Relaxed structures: P3121 Se(10-10) on Fm-3m NaF(100)

5 cells of Se(10-10) on 10 of NaF(100), with [1-21-3] along [011]; the film is strained by +0.0% and −4.8% in the plane and +2.8% along its normal. The learned potential PET-MAD placed the film on the substrate, for up to three pairs of terminations. DFT then relaxed up to 6 Å on each side of the interface, with the rest of the substrate held and the rest of the film rigid, and the same atoms of each slab alone.

The interface (F80Na80Se90), relaxed in r2SCAN+rVV10:
250
Lattice="6.4288 0 0 0 16.0719 0 0 0 53.76" pbc="T T F"
Na 1.608 1.605 6.907
Na 4.822 1.605 6.907
F 0.002 3.213 6.871
F 3.216 3.213 6.871
Na 1.608 4.819 6.907
Na 4.822 4.819 6.907
F 0.002 6.427 6.871
F 3.216 6.427 6.871
Na 1.608 8.033 6.907
Na 4.822 8.033 6.907
F 0.002 9.641 6.871
F 3.216 9.641 6.871
Na 1.608 11.248 6.907
Na 4.822 11.248 6.907
F 0.002 12.856 6.871
F 3.216 12.856 6.871
Na 1.608 14.462 6.907
Na 4.822 14.462 6.907
F 0.002 16.07 6.871
F 3.216 16.07 6.871
Na 0.006 0.003 9.181
Na 3.22 0.003 9.181
F 1.615 1.611 9.187
F 4.829 1.611 9.187
Na 0.006 3.217 9.181
Na 3.22 3.217 9.181
F 1.615 4.825 9.187
F 4.829 4.825 9.187
Na 0.006 6.432 9.181
Na 3.22 6.432 9.181
F 1.615 8.04 9.187
F 4.829 8.04 9.187
Na 0.006 9.646 9.181
Na 3.22 9.646 9.181
F 1.615 11.254 9.187
F 4.829 11.254 9.187
Na 0.006 12.86 9.181
Na 3.22 12.86 9.181
F 1.615 14.468 9.187
F 4.829 14.468 9.187
F 0 0 11.475
F 3.214 0 11.475
Na 1.607 1.607 11.475
Na 4.822 1.607 11.475
F 0 3.214 11.475
F 3.214 3.214 11.475
Na 1.607 4.822 11.475
Na 4.822 4.822 11.475
F 0 6.429 11.475
F 3.214 6.429 11.475
Na 1.607 8.036 11.475
Na 4.822 8.036 11.475
F 0 9.643 11.475
F 3.214 9.643 11.475
Na 1.607 11.25 11.475
Na 4.822 11.25 11.475
F 0 12.857 11.475
F 3.214 12.857 11.475
Na 1.607 14.465 11.475
Na 4.822 14.465 11.475
Na 0 0 13.748
Na 3.214 0 13.748
F 1.607 1.607 13.748
F 4.822 1.607 13.748
Na 0 3.214 13.748
Na 3.214 3.214 13.748
F 1.607 4.822 13.748
F 4.822 4.822 13.748
Na 0 6.429 13.748
Na 3.214 6.429 13.748
F 1.607 8.036 13.748
F 4.822 8.036 13.748
Na 0 9.643 13.748
Na 3.214 9.643 13.748
F 1.607 11.25 13.748
F 4.822 11.25 13.748
Na 0 12.857 13.748
Na 3.214 12.857 13.748
F 1.607 14.465 13.748
F 4.822 14.465 13.748
F 0 0 16.021
F 3.214 0 16.021
Na 1.607 1.607 16.021
Na 4.822 1.607 16.021
F 0 3.214 16.021
F 3.214 3.214 16.021
Na 1.607 4.822 16.021
Na 4.822 4.822 16.021
F 0 6.429 16.021
F 3.214 6.429 16.021
Na 1.607 8.036 16.021
Na 4.822 8.036 16.021
F 0 9.643 16.021
F 3.214 9.643 16.021
Na 1.607 11.25 16.021
Na 4.822 11.25 16.021
F 0 12.857 16.021
F 3.214 12.857 16.021
Na 1.607 14.465 16.021
Na 4.822 14.465 16.021
Na 3.214 0.002 18.313
Na 6.428 0.001 18.311
F 1.607 1.609 18.311
F 4.823 1.609 18.313
Na 0.001 3.218 18.311
Na 3.216 3.216 18.305
F 1.611 4.825 18.311
F 4.822 4.825 18.307
Na 0.003 6.432 18.304
Na 3.217 6.434 18.312
F 1.609 8.041 18.311
F 4.825 8.041 18.314
Na 0.002 9.648 18.315
Na 3.216 9.647 18.309
F 1.609 11.255 18.319
F 4.823 11.254 18.316
Na 0 12.861 18.314
Na 3.215 12.86 18.316
F 1.607 14.467 18.316
F 4.821 14.467 18.318
F 3.209 0.006 20.612
F 6.426 0.003 20.606
Na 1.602 1.614 20.595
Na 4.823 1.612 20.603
F 0.002 3.224 20.604
F 3.217 3.217 20.592
Na 1.617 4.827 20.601
Na 4.822 4.828 20.588
F 0.008 6.431 20.587
F 3.223 6.441 20.607
Na 1.61 8.042 20.596
Na 4.834 8.042 20.606
F 3.22 9.646 20.597
F 0.007 9.654 20.617
Na 1.612 11.256 20.614
Na 4.822 11.255 20.607
F 3.214 12.864 20.617
F 6.426 12.861 20.611
Na 1.604 14.469 20.608
Na 4.817 14.472 20.61
Na 0.024 6.414 22.847
Na 3.195 0.008 22.899
Na 6.418 0.01 22.89
F 1.59 1.634 22.888
F 4.817 1.612 22.891
Na 3.222 3.214 22.865
Na 6.426 3.235 22.893
F 1.635 4.826 22.898
F 4.83 4.838 22.872
Na 3.231 6.449 22.904
F 1.618 8.04 22.885
F 4.858 8.039 22.916
Na 3.232 9.621 22.86
Na 0.011 9.659 22.919
F 1.62 11.259 22.932
F 4.813 11.251 22.898
Na 6.422 12.846 22.886
Na 3.207 12.871 22.913
F 1.585 14.468 22.897
F 4.803 14.487 22.922
Se 0.217 7.387 25.742
Se 2.863 10.622 25.714
Se 5.518 13.859 25.734
Se 1.638 0.995 25.778
Se 4.105 4.184 25.779
Se 0.634 10.595 26.533
Se 3.268 13.814 26.512
Se 5.808 0.951 26.562
Se 1.869 4.154 26.617
Se 4.425 7.371 26.593
Se 5.348 3.109 27.494
Se 1.457 6.345 27.478
Se 4.064 9.567 27.463
Se 0.266 12.764 27.474
Se 2.838 15.958 27.497
Se 2.685 2.612 29.616
Se 5.255 5.833 29.621
Se 1.404 9.055 29.626
Se 3.978 12.267 29.626
Se 0.118 15.473 29.621
Se 0.459 2.566 30.506
Se 3.026 5.782 30.498
Se 5.603 8.996 30.502
Se 1.752 12.209 30.514
Se 4.324 15.422 30.52
Se 3.929 1.558 31.349
Se 0.072 4.772 31.349
Se 2.643 7.986 31.349
Se 5.215 11.201 31.349
Se 1.357 14.415 31.349
Se 1.381 1.023 33.462
Se 3.953 4.237 33.462
Se 0.096 7.452 33.462
Se 2.667 10.666 33.462
Se 5.239 13.88 33.462
Se 5.585 0.978 34.326
Se 1.727 4.192 34.326
Se 4.299 7.407 34.326
Se 0.442 10.621 34.326
Se 3.013 13.835 34.326
Se 5.215 3.165 35.187
Se 1.357 6.379 35.187
Se 3.929 9.594 35.187
Se 0.072 12.808 35.187
Se 2.643 16.022 35.187
Se 2.667 2.63 37.301
Se 5.239 5.844 37.301
Se 1.381 9.059 37.301
Se 3.953 12.273 37.301
Se 0.096 15.488 37.301
Se 0.442 2.585 38.165
Se 3.013 5.799 38.165
Se 5.585 9.014 38.165
Se 1.727 12.228 38.165
Se 4.299 15.443 38.165
Se 3.929 1.558 39.026
Se 0.072 4.772 39.026
Se 2.643 7.986 39.026
Se 5.215 11.201 39.026
Se 1.357 14.415 39.026
Se 1.381 1.023 41.14
Se 3.953 4.237 41.14
Se 0.096 7.452 41.14
Se 2.667 10.666 41.14
Se 5.239 13.88 41.14
Se 5.585 0.978 42.004
Se 1.727 4.192 42.004
Se 4.299 7.407 42.004
Se 0.442 10.621 42.004
Se 3.013 13.835 42.004
Se 5.167 3.146 42.867
Se 1.309 6.361 42.867
Se 3.881 9.575 42.867
Se 0.024 12.789 42.867
Se 2.595 16.004 42.867
Se 2.438 2.648 45.117
Se 5.01 5.863 45.117
Se 1.153 9.077 45.117
Se 3.724 12.292 45.117
Se 6.296 15.506 45.117
Se 0.237 2.603 46.026
Se 2.809 5.817 46.026
Se 5.38 9.032 46.026
Se 1.523 12.246 46.026
Se 4.095 15.46 46.026
Se 3.655 1.551 46.838
Se 6.226 4.765 46.838
Se 2.369 7.98 46.838
Se 4.94 11.194 46.838
Se 1.083 14.408 46.838

The strained slab of P3121 Se(10-10) alone (Se90), relaxed in r2SCAN+rVV10:
90
Lattice="6.4288 0 0 0 16.0719 0 0 0 34.56" pbc="T T F"
Se 1.596 0.966 6.726
Se 4.166 4.18 6.728
Se 0.31 7.394 6.725
Se 2.881 10.607 6.728
Se 5.449 13.824 6.728
Se 5.798 0.939 7.556
Se 1.939 4.155 7.554
Se 4.512 7.367 7.555
Se 0.654 10.583 7.556
Se 3.221 13.798 7.555
Se 5.387 3.12 8.454
Se 1.528 6.336 8.454
Se 4.102 9.548 8.454
Se 0.24 12.763 8.454
Se 2.812 15.979 8.455
Se 2.685 2.62 10.645
Se 5.256 5.834 10.645
Se 1.399 9.048 10.645
Se 3.97 12.263 10.646
Se 0.114 15.477 10.645
Se 0.454 2.569 11.517
Se 3.026 5.783 11.517
Se 5.597 8.998 11.517
Se 1.739 12.212 11.517
Se 4.312 15.426 11.517
Se 3.918 1.555 12.378
Se 0.06 4.769 12.378
Se 2.632 7.984 12.378
Se 5.203 11.198 12.378
Se 1.346 14.413 12.378
Se 1.37 1.02 14.492
Se 3.942 4.235 14.492
Se 0.084 7.449 14.492
Se 2.656 10.664 14.492
Se 5.227 13.878 14.492
Se 5.573 0.975 15.356
Se 1.716 4.19 15.356
Se 4.287 7.404 15.356
Se 0.43 10.618 15.356
Se 3.002 13.833 15.356
Se 5.203 3.162 16.217
Se 1.346 6.377 16.217
Se 3.918 9.591 16.217
Se 0.06 12.806 16.217
Se 2.632 16.02 16.217
Se 2.656 2.627 18.331
Se 5.227 5.842 18.331
Se 1.37 9.056 18.331
Se 3.942 12.271 18.331
Se 0.084 15.485 18.331
Se 0.43 2.583 19.195
Se 3.002 5.797 19.195
Se 5.573 9.011 19.195
Se 1.716 12.226 19.195
Se 4.287 15.44 19.195
Se 3.918 1.555 20.056
Se 0.06 4.769 20.056
Se 2.632 7.984 20.056
Se 5.203 11.198 20.056
Se 1.346 14.413 20.056
Se 1.37 1.02 22.17
Se 3.942 4.235 22.17
Se 0.084 7.449 22.17
Se 2.656 10.664 22.17
Se 5.227 13.878 22.17
Se 5.573 0.975 23.034
Se 1.716 4.19 23.034
Se 4.287 7.404 23.034
Se 0.43 10.618 23.034
Se 3.002 13.833 23.034
Se 5.155 3.144 23.897
Se 1.298 6.358 23.897
Se 3.869 9.572 23.897
Se 0.012 12.787 23.897
Se 2.584 16.001 23.897
Se 2.427 2.646 26.146
Se 4.999 5.86 26.146
Se 1.141 9.075 26.146
Se 3.713 12.289 26.146
Se 6.284 15.503 26.146
Se 0.226 2.6 27.056
Se 2.798 5.815 27.056
Se 5.369 9.029 27.056
Se 1.512 12.243 27.056
Se 4.083 15.458 27.056
Se 3.643 1.548 27.868
Se 6.215 4.763 27.868
Se 2.357 7.977 27.868
Se 4.929 11.191 27.868
Se 1.072 14.406 27.868
